Relaxed surfaces of N11Ta12Ag13 (P-6m2)

Miller indices refer to the conventional cell with roughly a = 2.9 Å, c = 64.9 Å. A slab's termination, or an adsorbate's site, needn't be the most stable one. Unless it was free, the lattice is the bulk crystal's, which may come from another functional.

A (0001) slab (13 Ag, 11 N and 12 Ta atoms), relaxed in RPBE with the first 32 atoms held:
36
Lattice="2.9628 0 0 -1.4814 2.5659 0 0 0 78.8914" pbc="T T F"
Ag 0 0 12.355
Ag 0 1.711 14.806
Ag 1.481 0.855 17.259
Ag 0 1.711 19.711
Ag 0 0 22.162
Ag 1.481 0.855 24.611
Ag 0 1.711 27.067
Ag 0 0 29.53
Ag 1.481 0.855 31.981
Ta 0 1.711 34.461
N 0 0 35.941
Ta 0 1.711 37.377
N 0 0 38.837
Ta 0 1.711 40.293
N 0 0 41.75
Ta 0 1.711 43.205
N 0 0 44.661
Ta 0 1.711 46.117
N 0 0 47.573
Ta 0 1.711 49.029
N 0 0 50.485
Ta 0 1.711 51.941
N 0 0 53.397
Ta 0 1.711 54.854
N 0 0 56.309
Ta 0 1.711 57.766
N 0 0 59.221
Ta 0 1.711 60.678
N 0 0 62.134
Ta 0 1.711 63.594
N 0 0 65.029
Ta 0 1.711 66.51
Ag 0 1.711 7.477
Ag 1.481 0.855 9.912
Ag 1.481 0.855 68.969
Ag 0 0 71.371

A (0001) slab with O added as an adsorbate (39 Ag, 33 N, 1 O and 36 Ta atoms), relaxed in RPBE with the first 102 atoms held:
109
Lattice="0 5.1318 0 -4.4443 2.5659 0 0 0 78.8914" pbc="T T F"
Ag -2.963 1.711 6.227
Ag 0 1.711 6.227
Ag -1.481 4.276 6.227
Ag -1.481 0.855 8.662
Ag -2.963 3.421 8.662
Ag 0 3.421 8.662
Ag 0 0 11.105
Ag -1.481 2.566 11.105
Ag -2.963 5.132 11.105
Ag -2.963 1.711 13.556
Ag 0 1.711 13.556
Ag -1.481 4.276 13.556
Ag -1.481 0.855 16.009
Ag -2.963 3.421 16.009
Ag 0 3.421 16.009
Ag -2.963 1.711 18.461
Ag 0 1.711 18.461
Ag -1.481 4.276 18.461
Ag 0 0 20.912
Ag -1.481 2.566 20.912
Ag -2.963 5.132 20.912
Ag -1.481 0.855 23.361
Ag -2.963 3.421 23.361
Ag 0 3.421 23.361
Ag -2.963 1.711 25.817
Ag 0 1.711 25.817
Ag -1.481 4.276 25.817
Ag 0 0 28.28
Ag -1.481 2.566 28.28
Ag -2.963 5.132 28.28
Ag -1.481 0.855 30.731
Ag -2.963 3.421 30.731
Ag 0 3.421 30.731
Ta -2.963 1.711 33.211
Ta 0 1.711 33.211
Ta -1.481 4.276 33.211
N 0 0 34.691
N -1.481 2.566 34.691
N -2.963 5.132 34.691
Ta -2.963 1.711 36.127
Ta 0 1.711 36.127
Ta -1.481 4.276 36.127
N 0 0 37.587
N -1.481 2.566 37.587
N -2.963 5.132 37.587
Ta -2.963 1.711 39.043
Ta 0 1.711 39.043
Ta -1.481 4.276 39.043
N 0 0 40.5
N -1.481 2.566 40.5
N -2.963 5.132 40.5
Ta -2.963 1.711 41.955
Ta 0 1.711 41.955
Ta -1.481 4.276 41.955
N 0 0 43.411
N -1.481 2.566 43.411
N -2.963 5.132 43.411
Ta -2.963 1.711 44.867
Ta 0 1.711 44.867
Ta -1.481 4.276 44.867
N 0 0 46.323
N -1.481 2.566 46.323
N -2.963 5.132 46.323
Ta -2.963 1.711 47.779
Ta 0 1.711 47.779
Ta -1.481 4.276 47.779
N 0 0 49.235
N -1.481 2.566 49.235
N -2.963 5.132 49.235
Ta -2.963 1.711 50.691
Ta 0 1.711 50.691
Ta -1.481 4.276 50.691
N 0 0 52.147
N -1.481 2.566 52.147
N -2.963 5.132 52.147
Ta -2.963 1.711 53.604
Ta 0 1.711 53.604
Ta -1.481 4.276 53.604
N 0 0 55.059
N -1.481 2.566 55.059
N -2.963 5.132 55.059
Ta -2.963 1.711 56.516
Ta 0 1.711 56.516
Ta -1.481 4.276 56.516
N 0 0 57.971
N -1.481 2.566 57.971
N -2.963 5.132 57.971
Ta -2.963 1.711 59.428
Ta 0 1.711 59.428
Ta -1.481 4.276 59.428
N 0 0 60.884
N -1.481 2.566 60.884
N -2.963 5.132 60.884
Ta -2.963 1.711 62.344
Ta 0 1.711 62.344
Ta -1.481 4.276 62.344
N 0 0 63.779
N -1.481 2.566 63.779
N -2.963 5.132 63.779
Ta -2.963 1.711 65.26
Ta 0 1.711 65.26
Ta -1.481 4.276 65.26
Ag -1.455 0.84 67.74
Ag -0.026 3.406 67.74
Ag -2.963 3.451 67.74
Ag -0.049 0.029 70.158
Ag -1.432 2.594 70.158
Ag -2.963 5.075 70.158
O -2.963 1.711 71.393

A (0001) slab with O added as an adsorbate (39 Ag, 33 N, 1 O and 36 Ta atoms), relaxed in RPBE with the first 102 atoms held:
109
Lattice="0 5.1318 0 -4.4443 2.5659 0 0 0 78.8914" pbc="T T F"
Ag 0 0 6.271
Ag -1.481 2.566 6.271
Ag -2.963 5.132 6.271
Ag -1.481 0.855 8.673
Ag -2.963 3.421 8.673
Ag 0 3.421 8.673
Ta -2.963 1.711 11.132
Ta 0 1.711 11.132
Ta -1.481 4.276 11.132
N 0 0 12.612
N -1.481 2.566 12.612
N -2.963 5.132 12.612
Ta -2.963 1.711 14.047
Ta 0 1.711 14.047
Ta -1.481 4.276 14.047
N 0 0 15.508
N -1.481 2.566 15.508
N -2.963 5.132 15.508
Ta -2.963 1.711 16.963
Ta 0 1.711 16.963
Ta -1.481 4.276 16.963
N 0 0 18.421
N -1.481 2.566 18.421
N -2.963 5.132 18.421
Ta -2.963 1.711 19.875
Ta 0 1.711 19.875
Ta -1.481 4.276 19.875
N 0 0 21.332
N -1.481 2.566 21.332
N -2.963 5.132 21.332
Ta -2.963 1.711 22.788
Ta 0 1.711 22.788
Ta -1.481 4.276 22.788
N 0 0 24.244
N -1.481 2.566 24.244
N -2.963 5.132 24.244
Ta -2.963 1.711 25.7
Ta 0 1.711 25.7
Ta -1.481 4.276 25.7
N 0 0 27.156
N -1.481 2.566 27.156
N -2.963 5.132 27.156
Ta -2.963 1.711 28.612
Ta 0 1.711 28.612
Ta -1.481 4.276 28.612
N 0 0 30.068
N -1.481 2.566 30.068
N -2.963 5.132 30.068
Ta -2.963 1.711 31.524
Ta 0 1.711 31.524
Ta -1.481 4.276 31.524
N 0 0 32.98
N -1.481 2.566 32.98
N -2.963 5.132 32.98
Ta -2.963 1.711 34.436
Ta 0 1.711 34.436
Ta -1.481 4.276 34.436
N 0 0 35.891
N -1.481 2.566 35.891
N -2.963 5.132 35.891
Ta -2.963 1.711 37.349
Ta 0 1.711 37.349
Ta -1.481 4.276 37.349
N 0 0 38.804
N -1.481 2.566 38.804
N -2.963 5.132 38.804
Ta -2.963 1.711 40.265
Ta 0 1.711 40.265
Ta -1.481 4.276 40.265
N 0 0 41.7
N -1.481 2.566 41.7
N -2.963 5.132 41.7
Ta -2.963 1.711 43.18
Ta 0 1.711 43.18
Ta -1.481 4.276 43.18
Ag -1.481 0.855 45.66
Ag -2.963 3.421 45.66
Ag 0 3.421 45.66
Ag 0 0 48.112
Ag -1.481 2.566 48.112
Ag -2.963 5.132 48.112
Ag -2.963 1.711 50.574
Ag 0 1.711 50.574
Ag -1.481 4.276 50.574
Ag -1.481 0.855 53.03
Ag -2.963 3.421 53.03
Ag 0 3.421 53.03
Ag 0 0 55.48
Ag -1.481 2.566 55.48
Ag -2.963 5.132 55.48
Ag -2.963 1.711 57.93
Ag 0 1.711 57.93
Ag -1.481 4.276 57.93
Ag -1.481 0.855 60.383
Ag -2.963 3.421 60.383
Ag 0 3.421 60.383
Ag -2.963 1.711 62.836
Ag 0 1.711 62.836
Ag -1.481 4.276 62.836
Ag 0 0 65.286
Ag -1.481 2.566 65.286
Ag -2.963 5.132 65.286
Ag -1.497 0.864 67.735
Ag -2.947 3.43 67.735
Ag 0 3.403 67.735
Ag -2.913 1.682 70.147
Ag -1.527 4.248 70.146
Ag -4.442 4.33 70.146
O -4.443 2.565 71.387

A (0001) slab with O added as an adsorbate (39 Ag, 33 N, 1 O and 36 Ta atoms), relaxed in RPBE with the first 102 atoms held:
109
Lattice="0 5.1318 0 -4.4443 2.5659 0 0 0 78.8914" pbc="T T F"
Ag -2.963 1.711 6.227
Ag 0 1.711 6.227
Ag -1.481 4.276 6.227
Ag -1.481 0.855 8.662
Ag -2.963 3.421 8.662
Ag 0 3.421 8.662
Ag 0 0 11.105
Ag -1.481 2.566 11.105
Ag -2.963 5.132 11.105
Ag -2.963 1.711 13.556
Ag 0 1.711 13.556
Ag -1.481 4.276 13.556
Ag -1.481 0.855 16.009
Ag -2.963 3.421 16.009
Ag 0 3.421 16.009
Ag -2.963 1.711 18.461
Ag 0 1.711 18.461
Ag -1.481 4.276 18.461
Ag 0 0 20.912
Ag -1.481 2.566 20.912
Ag -2.963 5.132 20.912
Ag -1.481 0.855 23.361
Ag -2.963 3.421 23.361
Ag 0 3.421 23.361
Ag -2.963 1.711 25.817
Ag 0 1.711 25.817
Ag -1.481 4.276 25.817
Ag 0 0 28.28
Ag -1.481 2.566 28.28
Ag -2.963 5.132 28.28
Ag -1.481 0.855 30.731
Ag -2.963 3.421 30.731
Ag 0 3.421 30.731
Ta -2.963 1.711 33.211
Ta 0 1.711 33.211
Ta -1.481 4.276 33.211
N 0 0 34.691
N -1.481 2.566 34.691
N -2.963 5.132 34.691
Ta -2.963 1.711 36.127
Ta 0 1.711 36.127
Ta -1.481 4.276 36.127
N 0 0 37.587
N -1.481 2.566 37.587
N -2.963 5.132 37.587
Ta -2.963 1.711 39.043
Ta 0 1.711 39.043
Ta -1.481 4.276 39.043
N 0 0 40.5
N -1.481 2.566 40.5
N -2.963 5.132 40.5
Ta -2.963 1.711 41.955
Ta 0 1.711 41.955
Ta -1.481 4.276 41.955
N 0 0 43.411
N -1.481 2.566 43.411
N -2.963 5.132 43.411
Ta -2.963 1.711 44.867
Ta 0 1.711 44.867
Ta -1.481 4.276 44.867
N 0 0 46.323
N -1.481 2.566 46.323
N -2.963 5.132 46.323
Ta -2.963 1.711 47.779
Ta 0 1.711 47.779
Ta -1.481 4.276 47.779
N 0 0 49.235
N -1.481 2.566 49.235
N -2.963 5.132 49.235
Ta -2.963 1.711 50.691
Ta 0 1.711 50.691
Ta -1.481 4.276 50.691
N 0 0 52.147
N -1.481 2.566 52.147
N -2.963 5.132 52.147
Ta -2.963 1.711 53.604
Ta 0 1.711 53.604
Ta -1.481 4.276 53.604
N 0 0 55.059
N -1.481 2.566 55.059
N -2.963 5.132 55.059
Ta -2.963 1.711 56.516
Ta 0 1.711 56.516
Ta -1.481 4.276 56.516
N 0 0 57.971
N -1.481 2.566 57.971
N -2.963 5.132 57.971
Ta -2.963 1.711 59.428
Ta 0 1.711 59.428
Ta -1.481 4.276 59.428
N 0 0 60.884
N -1.481 2.566 60.884
N -2.963 5.132 60.884
Ta -2.963 1.711 62.344
Ta 0 1.711 62.344
Ta -1.481 4.276 62.344
N 0 0 63.779
N -1.481 2.566 63.779
N -2.963 5.132 63.779
Ta -2.963 1.711 65.26
Ta 0 1.711 65.26
Ta -1.481 4.276 65.26
Ag -1.481 0.855 67.736
Ag -2.963 3.421 67.746
Ag 0 3.421 67.746
Ag -4.41 2.546 70.186
Ag -1.481 2.605 70.186
Ag -2.997 5.112 70.186
O -1.481 0.855 71.46
